Relaxed surfaces of ThSi7Mg8F48 (R-3)

Miller indices refer to the conventional cell with roughly a = 10.1 Å, c = 25.9 Å. A slab's termination, or an adsorbate's site, needn't be the most stable one. Unless it was free, the lattice is the bulk crystal's, which may come from another functional.

A (01-12) slab (96 F, 16 Mg, 14 Si and 2 Th atoms), relaxed in r2SCAN with the first 56 atoms held:
128
Lattice="9.9973 0 0 0 10.4423 0 0 0 30.1421" pbc="T T F"
F 3.522 4.969 12.996
F 8.793 2.655 13.096
F 3.837 7.959 13.053
F 8.482 10.264 13.071
F 8.794 7.878 13.171
F 3.436 10.307 13.234
F 3.773 2.613 13.256
F 8.507 5.04 13.284
Mg 5.003 6.302 13.306
Mg 4.999 1.075 13.452
Si 2.499 3.699 13.462
Si 7.498 3.699 13.462
Mg 0 6.324 13.471
Si 2.499 8.92 13.462
Si 7.498 8.92 13.462
Mg 9.993 1.097 13.618
F 6.489 2.359 13.639
F 1.225 4.786 13.668
F 1.562 7.534 13.689
F 6.203 4.743 13.827
F 6.202 9.963 13.753
F 1.477 2.43 13.927
F 6.514 7.576 13.853
F 1.161 9.882 13.87
F 4.217 6.345 15.025
F 7.93 3.576 15.096
F 2.911 3.898 15.102
F 2.933 8.907 15.117
F 8.001 9.083 15.075
F 4.733 1.186 15.408
F 9.638 6.383 15.426
F 9.442 1.184 15.482
F 6.777 5.39 16.464
F 5.995 8.413 16.546
F 1.365 0.41 16.65
F 0.809 2.735 16.687
F 5.882 2.745 16.841
F 1.418 5.598 16.835
F 0.835 7.971 16.751
F 6.453 0.451 16.91
Si 0 1.306 17.069
Si 4.999 1.306 17.069
Mg 2.389 3.807 17.067
Mg 7.605 3.803 17.073
Si 0 6.528 17.069
Th 4.999 6.528 17.069
Mg 7.609 9.248 17.071
Mg 2.393 9.252 17.065
F 3.544 2.162 17.228
F 8.58 7.457 17.304
F 4.115 10.311 17.298
F 9.163 5.084 17.388
F 8.633 2.203 17.488
F 9.188 10.32 17.452
F 4.002 4.642 17.592
F 3.22 7.665 17.675
F 9.691 0.779 7.265
F 4.574 0.845 8.346
F 4.464 6.058 8.278
F 9.777 6.064 8.278
F 1.579 2.761 8.828
F 1.918 9.88 8.877
Th 0.296 0.951 9.253
F 6.428 5.23 9.389
F 5.911 7.579 9.438
F 8.509 2.277 9.474
F 5.911 2.361 9.663
F 1.004 7.551 9.717
F 8.946 9.664 9.702
F 6.379 10.38 9.653
F 1.449 5.203 9.801
Si 5.056 6.148 9.771
Si 4.997 0.922 9.894
Si 0.021 6.158 9.864
Mg 2.671 3.686 10.032
Mg 7.394 3.678 9.952
Mg 2.646 8.61 10.035
Mg 7.39 8.683 9.979
F 8.606 7.12 10.093
F 4.258 4.707 10.238
F 9.068 4.758 10.16
F 3.623 1.907 10.275
F 3.715 7.065 10.298
F 4.112 9.934 10.297
F 5.611 6.249 11.407
F 5.421 1.012 11.548
F 0.447 1.061 11.589
F 0.281 6.261 11.552
F 2.044 3.483 11.85
F 7.076 3.773 11.833
F 2.031 8.965 11.837
F 7.015 8.783 11.856
F 0.558 1.425 18.653
F 5.277 1.422 18.712
F 0.383 6.682 18.691
F 2.009 4.01 19.098
F 7.079 4.106 19.068
F 5.817 6.758 19.091
F 7.127 9.214 19.113
F 2.096 9.447 19.128
F 8.574 0.196 20.332
F 8.737 2.973 20.332
F 3.709 2.989 20.422
F 3.535 5.436 20.357
F 8.514 5.419 20.441
Mg 0.023 1.5 20.529
F 3.716 8.211 20.452
F 8.706 8.179 20.537
F 3.537 0.213 20.581
Mg 4.976 1.509 20.583
Mg 9.975 6.71 20.557
Si 2.463 4.122 20.747
Si 7.482 4.087 20.752
Mg 5.016 6.74 20.794
Si 2.453 9.341 20.802
Si 7.492 9.366 20.791
F 6.227 0.062 20.93
F 6.397 2.779 20.944
F 1.352 8.038 20.923
F 1.374 2.82 21.05
F 1.193 5.247 20.971
F 1.18 0.024 21.068
F 6.195 5.169 21.097
F 6.375 8.124 21.192
F 7.927 4.035 22.302
F 2.888 4.208 22.302
F 7.922 9.544 22.337
F 2.794 9.269 22.378
